Relaxed structures: I4/mmm Mn2Au(110) on F-43m InP(111)B

3 cells of Mn2Au(110) on 4 of InP(111)B, with [3-31] along [10-1]; the film is strained by +2.8% and −1.5% in the plane and −0.7% along its normal. The learned potential PET-MAD placed the film on the substrate, for up to three pairs of terminations. DFT then relaxed up to 6 Å on each side of the interface, with the rest of the substrate held and the rest of the film rigid, and the same atoms of each slab alone.

The interface (15 Au, 28 In, 30 Mn and 28 P atoms), relaxed in r2SCAN+rVV10:
101
Lattice="8.3241 0 0 -4.162 7.2089 0 0 0 48" pbc="T T F"
P -2.079 6.01 6.992
In -2.077 3.839 8.561
In -3.952 7.098 8.567
In -0.203 7.091 8.568
P 6.247 1.202 9.15
In 2.088 3.614 9.451
P 2.087 1.191 9.741
P -0.014 4.817 9.741
P 4.189 4.822 9.742
In 6.242 1.203 11.93
In 2.081 1.203 12.267
In 0.002 4.806 12.266
In 4.161 4.806 12.268
P 0 2.403 13.027
P 4.162 2.403 13.027
P -2.081 6.007 13.027
P 2.081 6.007 13.027
In 0 2.403 15.575
In 4.162 2.403 15.575
In -2.081 6.007 15.575
In 2.081 6.007 15.575
P 0 0 16.425
P 4.162 0 16.425
P -2.081 3.604 16.425
P 2.081 3.604 16.425
In 0 0 18.974
In 4.162 0 18.974
In -2.081 3.604 18.974
In 2.081 3.604 18.974
P 2.081 1.202 19.823
P 6.243 1.202 19.823
P 0 4.806 19.823
P 4.162 4.806 19.823
In 2.081 1.202 22.372
In 6.243 1.202 22.372
In 0 4.806 22.372
In 4.162 4.806 22.372
P 0 2.403 23.222
P 4.162 2.403 23.222
P -2.081 6.007 23.222
P 2.081 6.007 23.222
In -0.017 2.448 25.741
In -2.055 5.979 25.737
In 2.039 5.993 25.739
In 4.139 2.406 25.839
P -0.002 0.002 26.377
P -0.013 7.173 26.648
P -2.073 3.617 26.67
P 2.033 3.629 26.665
In 0.032 0.031 28.867
In -1.86 3.743 29.223
In 1.81 3.777 29.215
In 0.001 6.896 29.193
P 2.101 1.219 29.764
P 6.26 1.167 29.767
P 4.142 4.867 29.799
Au -0.019 4.801 31.154
Mn 1.359 2.374 31.784
Mn 6.896 2.374 31.819
Mn 2.76 4.807 31.822
Mn 5.515 4.785 31.824
Mn -1.416 7.208 31.786
Mn 1.385 7.203 31.819
Au 4.138 2.392 31.973
Au 4.133 7.191 32.003
Mn 0.663 3.618 34.017
Mn -0.697 5.971 34.013
Au 2.063 1.191 34.126
Au 6.244 3.602 34.143
Mn 4.845 1.165 34.175
Mn 7.601 1.222 34.188
Mn 3.438 3.616 34.181
Au 2.046 5.988 34.15
Mn 4.854 5.966 34.192
Mn 5.529 0.007 36.479
Mn 1.366 2.41 36.479
Au 4.15 2.395 36.479
Mn 6.933 2.38 36.479
Au -0.012 4.798 36.479
Mn 2.771 4.783 36.479
Mn 5.529 4.813 36.479
Mn -1.391 7.186 36.479
Au 4.15 7.201 36.479
Au 2.069 1.194 38.801
Mn 4.852 1.179 38.801
Mn 7.609 1.208 38.801
Mn 0.69 3.582 38.801
Mn 3.447 3.611 38.801
Au 6.231 3.596 38.801
Mn -0.715 6.014 38.801
Au 2.069 6 38.801
Mn 4.852 5.985 38.801
Mn 5.529 0.007 41.122
Mn 1.366 2.41 41.122
Au 4.15 2.395 41.122
Mn 6.933 2.38 41.122
Au -0.012 4.798 41.122
Mn 2.771 4.783 41.122
Mn 5.529 4.813 41.122
Mn -1.391 7.186 41.122
Au 4.15 7.201 41.122

The strained slab of I4/mmm Mn2Au(110) alone (15 Au and 30 Mn atoms), relaxed in r2SCAN+rVV10:
45
Lattice="8.3241 0 0 -4.162 7.2089 0 0 0 22.4" pbc="T T F"
Mn 1.366 2.398 6.534
Au 4.143 2.394 6.544
Mn 6.919 2.39 6.533
Au -0.019 4.797 6.544
Mn 2.757 4.793 6.533
Mn 5.528 4.801 6.534
Mn -1.405 7.196 6.533
Mn 1.366 7.204 6.534
Au 4.143 7.2 6.544
Au 2.062 1.192 8.877
Mn 4.841 1.183 8.861
Mn 7.606 1.202 8.861
Mn 0.679 3.586 8.861
Mn 3.444 3.605 8.861
Au 6.223 3.595 8.877
Mn -0.718 6.008 8.861
Au 2.061 5.998 8.877
Mn 4.841 5.989 8.861
Mn 5.521 0.006 11.2
Mn 1.359 2.409 11.2
Au 4.142 2.394 11.2
Mn 6.926 2.379 11.2
Au -0.02 4.797 11.2
Mn 2.764 4.782 11.2
Mn 5.521 4.812 11.2
Mn -1.398 7.185 11.2
Au 4.142 7.2 11.2
Au 2.061 1.193 13.522
Mn 4.844 1.178 13.522
Mn 7.602 1.207 13.522
Mn 0.682 3.581 13.522
Mn 3.44 3.61 13.522
Au 6.223 3.595 13.522
Mn -0.722 6.013 13.522
Au 2.061 5.998 13.522
Mn 4.845 5.984 13.522
Mn 5.521 0.006 15.843
Mn 1.359 2.409 15.843
Au 4.142 2.394 15.843
Mn 6.926 2.379 15.843
Au -0.02 4.797 15.843
Mn 2.764 4.782 15.843
Mn 5.521 4.812 15.843
Mn -1.398 7.185 15.843
Au 4.142 7.2 15.843
